Relaxed surfaces of CoNi2AlSi5 (C2/c)

Miller indices refer to the conventional cell with roughly a = 12.1 Å, b = 5.4 Å, c = 7.6 Å, beta = 108.6°. A slab's termination, or an adsorbate's site, needn't be the most stable one. Unless it was free, the lattice is the bulk crystal's, which may come from another functional.

A (11-2) slab (8 Al, 8 Co, 16 Ni and 40 Si atoms), relaxed in r2SCAN:
72
Lattice="6.5914 0 0 -0.0333 11.4145 0 0 0 24.9554" pbc="T T F"
Al 0.006 0.014 7.052
Si 6.535 3.758 7.146
Si 3.324 1.917 7.162
Si 3.295 5.678 7.167
Si 0.015 7.642 7.168
Si 3.249 9.53 7.182
Co 4.371 3.814 7.763
Ni 1.052 5.65 7.828
Ni 4.426 7.604 7.818
Co 1.08 9.526 7.848
Ni 4.371 0.003 7.87
Ni 1.128 1.941 7.87
Si 5.483 1.925 8.591
Si 2.213 3.825 8.597
Si 5.466 5.692 8.575
Al 2.184 7.599 8.573
Si 5.49 9.514 8.559
Si 2.149 11.411 8.574
Al 4.393 3.805 10.121
Si 4.355 7.576 10.134
Si 1.097 9.491 10.13
Si 4.464 -0.001 10.156
Si 1.089 1.884 10.165
Si 1.109 5.719 10.152
Co 5.508 1.896 10.933
Ni 5.515 5.745 10.946
Co 2.192 7.602 10.941
Ni 5.46 9.445 10.912
Ni 2.251 11.407 10.91
Ni 2.146 3.798 10.95
Si 3.335 1.911 11.693
Si 6.555 3.79 11.699
Si 3.285 5.713 11.703
Si 0.027 7.618 11.708
Si 3.275 9.485 11.694
Al 0.001 11.391 11.677
Si 2.163 11.395 13.248
Si 5.529 1.885 13.253
Si 2.259 3.808 13.257
Si 5.479 5.687 13.262
Al 2.188 7.622 13.278
Si 5.506 9.527 13.261
Ni 3.299 1.853 14.01
Ni 0.076 3.801 14.005
Co 3.307 5.702 14.022
Ni 6.53 7.605 14.045
Ni 3.321 9.568 14.043
Co -0.003 11.411 14.015
Si 4.459 0.022 14.821
Si 1.114 1.88 14.804
Al 4.421 3.793 14.834
Si 1.134 5.714 14.79
Si 4.35 7.599 14.799
Si 1.092 9.522 14.826
Al 0.039 -0.001 16.382
Si 3.349 1.906 16.38
Si 0.01 3.773 16.358
Si 3.331 5.674 16.365
Si 0.041 7.602 16.382
Si 3.291 9.498 16.396
Ni 1.171 1.948 17.128
Ni 1.095 5.657 17.085
Ni 4.444 7.595 17.086
Co 1.11 9.487 17.107
Ni 4.355 11.409 17.138
Co 4.443 3.784 17.193
Si 5.519 1.921 17.789
Si 2.279 3.84 17.81
Si 5.49 5.681 17.793
Si 5.532 9.483 17.773
Si 2.174 11.371 17.787
Al 2.217 7.585 17.903

A (310) slab (8 Al, 8 Co, 16 Ni and 40 Si atoms), relaxed in r2SCAN:
72
Lattice="7.6314 0 0 1.9239 9.8851 0 0 0 24.9417" pbc="T T F"
Si 3.831 2.194 7.123
Si 7.657 2.217 7.135
Al 5.756 5.494 7.057
Si 1.93 5.51 7.223
Si 3.855 8.734 7.186
Si 7.653 8.732 7.186
Ni 3.832 0.004 7.732
Ni 0.016 0.054 7.83
Ni 5.745 3.225 7.847
Ni 1.931 3.271 7.834
Co 3.844 6.569 7.884
Co 7.66 6.569 7.897
Si 3.841 4.377 8.514
Si 7.653 4.381 8.547
Si 1.93 1.083 8.606
Si 5.736 1.058 8.623
Al 1.939 7.707 8.601
Si 5.752 7.667 8.562
Si 1.915 3.259 10.148
Si 3.842 6.583 10.143
Al 5.755 9.874 10.112
Si 0.015 0.028 10.17
Si 5.752 3.263 10.154
Si 7.659 6.614 10.153
Ni 3.829 4.371 10.847
Co 1.923 1.094 10.93
Co 5.738 1.092 10.942
Ni 7.655 4.439 10.899
Ni 5.748 7.631 10.951
Ni 1.939 7.692 11.001
Si 3.856 8.804 11.638
Si 3.829 2.163 11.676
Al 7.648 2.208 11.708
Si 1.935 5.477 11.705
Si 5.735 5.45 11.701
Si 7.649 8.804 11.672
Si 1.913 1.098 13.237
Si 5.745 1.125 13.241
Al 3.831 4.368 13.233
Si 7.65 4.413 13.265
Si 1.916 7.656 13.304
Si 5.755 7.656 13.27
Ni 3.833 8.769 13.941
Ni 3.824 2.136 14.043
Co 1.924 5.481 14.012
Co 5.741 5.483 14
Ni 7.655 8.829 13.99
Ni 7.65 2.204 14.095
Si 1.932 3.316 14.794
Si 5.727 3.313 14.787
Si 3.833 6.547 14.772
Al 7.648 6.586 14.829
Si 5.744 9.846 14.789
Si 1.93 9.877 14.799
Si 1.918 5.492 16.336
Si 5.744 5.517 16.319
Al 3.833 8.754 16.341
Si 3.826 2.194 16.394
Si 7.638 2.198 16.427
Si 7.651 8.793 16.38
Co 3.819 0.006 17.045
Co 0.004 0.006 17.058
Ni 1.917 3.305 17.108
Ni 5.735 3.35 17.094
Ni 3.832 6.521 17.112
Ni 7.647 6.571 17.21
Si 1.918 1.065 17.719
Si 3.822 4.358 17.807
Si 7.648 4.381 17.819
Si 1.916 7.726 17.756
Si 5.75 7.728 17.756
Al 5.723 1.081 17.884

A (100) slab (4 Al, 4 Co, 8 Ni and 20 Si atoms), relaxed in r2SCAN:
36
Lattice="5.3838 0 0 0 7.6314 0 0 0 23.6267" pbc="T T F"
Ni 2.759 1.905 6.978
Ni 2.625 5.721 6.978
Si 4.142 0.005 7.066
Si 1.242 3.82 7.066
Si 4.144 3.805 7.067
Si 1.24 7.621 7.067
Al 1.372 1.904 8.885
Si 4.075 1.907 8.901
Si 1.309 5.723 8.901
Al 4.011 5.719 8.885
Co 0.003 3.813 9.046
Co 5.381 7.628 9.046
Si 1.362 3.804 10.849
Si 4.022 7.62 10.849
Si 1.342 0.016 10.861
Ni 2.732 1.909 10.873
Si 4.042 3.832 10.861
Ni 2.652 5.725 10.873
Ni 5.344 0.014 12.754
Si 1.35 1.908 12.765
Si 4.054 1.936 12.778
Ni 0.04 3.83 12.754
Si 4.033 5.724 12.765
Si 1.33 5.751 12.778
Co 2.695 1.927 14.58
Co 2.689 5.742 14.58
Al 1.32 0.02 14.742
Si 4.001 0.017 14.725
Si 1.383 3.833 14.725
Al 4.064 3.836 14.742
Ni 5.317 0.018 16.649
Si 1.452 1.934 16.559
Si 3.934 1.919 16.561
Ni 0.067 3.834 16.649
Si 1.45 5.735 16.561
Si 3.932 5.75 16.559

A (10-2) slab (12 Al, 12 Co, 24 Ni and 60 Si atoms), relaxed in r2SCAN:
108
Lattice="5.3838 0 0 0 22.8034 0 0 0 23.5867" pbc="T T F"
Al 4.018 5.703 6.913
Al 1.366 17.104 6.913
Ni 0.043 3.699 7.029
Si 1.295 5.706 7.02
Ni 0.026 7.709 7.035
Co 0.042 11.396 7.04
Ni 5.341 15.1 7.029
Si 4.089 17.108 7.02
Ni 5.358 19.111 7.035
Co 5.341 22.797 7.04
Si 1.458 1.831 7.064
Si 3.946 1.85 7.051
Si 3.947 9.54 7.053
Si 1.472 9.579 7.059
Si 3.925 13.233 7.064
Si 1.438 13.252 7.051
Si 1.437 20.942 7.053
Si 3.912 20.981 7.059
Si 4.034 3.806 8.832
Si 4.01 7.607 8.849
Si 1.349 15.208 8.832
Si 1.374 19.009 8.849
Si 1.369 3.79 8.871
Co 2.699 5.695 8.86
Si 1.346 7.577 8.867
Si 1.297 11.399 8.945
Al 4.054 11.391 8.939
Si 4.015 15.192 8.871
Co 2.685 17.096 8.86
Si 4.037 18.978 8.867
Al 1.33 22.793 8.939
Si 4.087 22.8 8.945
Ni 2.734 1.926 9.063
Ni 2.649 9.463 9.064
Ni 2.65 13.327 9.063
Ni 2.735 20.864 9.064
Ni 5.338 3.74 10.753
Al 1.327 5.689 10.771
Si 4.007 5.691 10.773
Ni 5.344 7.638 10.756
Ni 0.046 15.142 10.753
Si 1.377 17.092 10.773
Al 4.057 17.091 10.771
Ni 0.04 19.04 10.756
Si 4.033 1.845 10.924
Si 1.336 1.86 10.895
Si 1.328 9.518 10.915
Si 4.03 9.533 10.902
Co 0.001 11.391 10.906
Si 1.35 13.247 10.924
Si 4.048 13.262 10.895
Si 1.354 20.935 10.902
Si 4.056 20.919 10.915
Co 5.383 22.792 10.906
Si 1.342 3.829 12.663
Si 4.028 3.814 12.691
Co 2.691 5.685 12.68
Si 4.046 7.542 12.685
Si 1.364 7.558 12.671
Si 1.356 15.216 12.691
Si 4.042 15.231 12.663
Co 2.693 17.087 12.68
Si 1.338 18.944 12.685
Si 4.02 18.96 12.671
Ni 2.646 1.934 12.834
Ni 2.732 9.438 12.831
Al 1.365 11.386 12.816
Si 4.068 11.385 12.814
Ni 2.738 13.336 12.834
Ni 2.652 20.839 12.831
Si 1.315 22.787 12.814
Al 4.019 22.788 12.816
Ni 0.042 3.748 14.524
Ni 0.043 7.613 14.523
Ni 5.341 15.15 14.524
Ni 5.341 19.015 14.523
Si 1.395 5.677 14.642
Al 4.022 5.684 14.647
Al 1.362 17.086 14.647
Si 3.989 17.079 14.642
Si 4.061 1.884 14.716
Si 1.346 9.499 14.719
Si 4.066 9.468 14.738
Co 5.377 11.381 14.727
Si 1.323 13.286 14.716
Si 1.318 20.87 14.738
Si 4.038 20.901 14.719
Co 0.007 22.783 14.727
Si 1.342 1.868 14.755
Si 4.041 13.27 14.755
Si 1.254 3.824 16.536
Si 4.15 3.843 16.523
Co 2.649 5.68 16.547
Si 1.22 7.497 16.528
Si 4.129 7.536 16.534
Si 1.233 15.245 16.523
Si 4.13 15.226 16.536
Co 2.734 17.082 16.547
Si 1.255 18.937 16.534
Si 4.164 18.899 16.528
Ni 2.735 1.975 16.557
Ni 2.666 9.367 16.552
Si 1.397 11.37 16.567
Ni 2.649 13.377 16.557
Ni 2.718 20.768 16.552
Si 3.987 22.771 16.567
Al 4.058 11.373 16.674
Al 1.326 22.775 16.674
